Relaxed structures: Fm-3m TbAs(100) on Fm-3m NaBr(100)

5 cells of TbAs(100) on 5 of NaBr(100), with [03-1] along [01-3]; the film is strained by +1.1% and +1.1% in the plane and −0.1% along its normal. The learned potential PET-MAD placed the film on the substrate, for up to three pairs of terminations. DFT then relaxed up to 6 Å on each side of the interface, with the rest of the substrate held and the rest of the film rigid, and the same atoms of each slab alone.

The interface (20 As, 35 Br, 35 Na and 20 Tb atoms), relaxed in r2SCAN+rVV10:
110
Lattice="4.165 8.3299 0 -8.3299 4.165 0 0 0 43.2" pbc="T T F"
Br -2.081 2.077 6.634
Br -6.246 6.242 6.634
Br -2.081 6.242 6.634
Br 2.084 6.242 6.634
Br -2.081 10.407 6.634
Na -4.162 4.162 6.764
Na 0.003 4.162 6.764
Na -4.162 8.327 6.764
Na 0.003 8.327 6.764
Na -4.162 12.492 6.764
Na -2.074 2.085 9.625
Na -6.239 6.25 9.625
Na -2.074 6.25 9.625
Na 2.091 6.25 9.625
Na -2.074 10.415 9.625
Br -4.165 4.162 9.662
Br 0 4.162 9.662
Br -4.165 8.327 9.662
Br 0 8.327 9.662
Br -4.165 12.492 9.662
Na 0 0 12.595
Br -2.083 2.083 12.595
Na -4.165 4.165 12.595
Na 0 4.165 12.595
Br -6.247 6.247 12.595
Br -2.083 6.247 12.595
Br 2.083 6.247 12.595
Na -4.165 8.33 12.595
Na 0 8.33 12.595
Br -2.083 10.412 12.595
Br 0 0 15.54
Na -2.083 2.083 15.54
Br -4.165 4.165 15.54
Br 0 4.165 15.54
Na -6.247 6.247 15.54
Na -2.083 6.247 15.54
Na 2.083 6.247 15.54
Br -4.165 8.33 15.54
Br 0 8.33 15.54
Na -2.083 10.412 15.54
Na 0 0 18.485
Br -2.083 2.083 18.485
Na -4.165 4.165 18.485
Na 0 4.165 18.485
Br -6.247 6.247 18.485
Br -2.083 6.247 18.485
Br 2.083 6.247 18.485
Na -4.165 8.33 18.485
Na 0 8.33 18.485
Br -2.083 10.412 18.485
Na -2.091 2.093 21.444
Br -4.141 4.162 21.435
Br 0.001 4.208 21.449
Na -6.252 6.205 21.409
Na 2.105 6.238 21.424
Br -4.181 8.339 21.447
Br 0.001 8.279 21.448
Br 4.114 8.318 21.444
Na -2.076 10.441 21.409
Na -2.137 6.247 21.463
Na 0.057 4.161 24.294
Br -6.276 6.158 24.274
Na -0.058 8.272 24.289
Br -2.05 10.45 24.274
Na -0.066 0.032 24.428
Br -2.08 2.115 24.398
Na -4.17 8.361 24.368
Na -4.156 4.12 24.52
Br -2.22 6.293 24.577
Br 2.136 6.196 24.693
As -3.626 3.815 27.8
Tb 2.618 5.902 27.847
As -0.267 6.32 27.84
As -6.11 7.165 27.827
As 3.08 8.81 27.813
As -2.784 9.626 27.823
Tb -3.159 6.724 27.882
Tb -0.698 3.376 27.983
Tb -6.519 4.239 27.955
Tb 0.135 9.246 27.998
Tb -3.613 3.831 30.735
Tb -0.271 6.312 30.738
Tb -6.093 7.161 30.733
Tb 3.061 8.794 30.736
Tb -2.797 9.638 30.733
As -0.697 3.395 30.775
As -6.522 4.232 30.769
As 2.637 5.9 30.755
As -3.189 6.727 30.753
As 0.141 9.235 30.779
As -3.61 3.815 33.635
As -0.278 6.314 33.635
As -6.109 7.147 33.635
As 3.054 8.813 33.635
As -2.777 9.646 33.635
Tb -0.692 3.399 33.664
Tb -6.523 4.232 33.664
Tb 2.64 5.898 33.664
Tb -3.191 6.731 33.664
Tb 0.141 9.23 33.664
Tb -3.611 3.817 36.446
Tb -0.279 6.316 36.446
Tb -6.11 7.149 36.446
Tb 3.053 8.815 36.446
Tb -2.778 9.648 36.446
As -0.693 3.4 36.585
As -6.524 4.233 36.585
As 2.639 5.899 36.585
As -3.192 6.732 36.585
As 0.14 9.231 36.585

The strained slab of Fm-3m TbAs(100) alone (20 As and 20 Tb atoms), relaxed in r2SCAN+rVV10:
40
Lattice="4.165 8.3299 0 -8.3299 4.165 0 0 0 22.4" pbc="T T F"
As -3.614 3.817 6.819
As -0.282 6.316 6.819
As -6.113 7.149 6.819
As 3.05 8.815 6.819
As -2.781 9.648 6.819
Tb -0.701 3.4 6.962
Tb -6.532 4.233 6.962
Tb 2.631 5.899 6.962
Tb -3.2 6.732 6.962
Tb 0.132 9.231 6.962
Tb -3.614 3.814 9.737
Tb -0.282 6.313 9.737
Tb -6.113 7.146 9.737
Tb 3.05 8.812 9.737
Tb -2.781 9.645 9.737
As -0.699 3.399 9.776
As -6.53 4.232 9.776
As 2.633 5.898 9.776
As -3.198 6.731 9.776
As 0.134 9.23 9.776
As -3.615 3.812 12.631
As -0.283 6.311 12.631
As -6.114 7.144 12.631
As 3.049 8.81 12.631
As -2.782 9.643 12.631
Tb -0.698 3.396 12.661
Tb -6.529 4.229 12.661
Tb 2.634 5.895 12.661
Tb -3.197 6.728 12.661
Tb 0.135 9.227 12.661
Tb -3.616 3.814 15.442
Tb -0.284 6.313 15.442
Tb -6.115 7.146 15.442
Tb 3.047 8.812 15.442
Tb -2.784 9.645 15.442
As -0.698 3.397 15.581
As -6.529 4.231 15.581
As 2.634 5.896 15.581
As -3.197 6.729 15.581
As 0.135 9.228 15.581
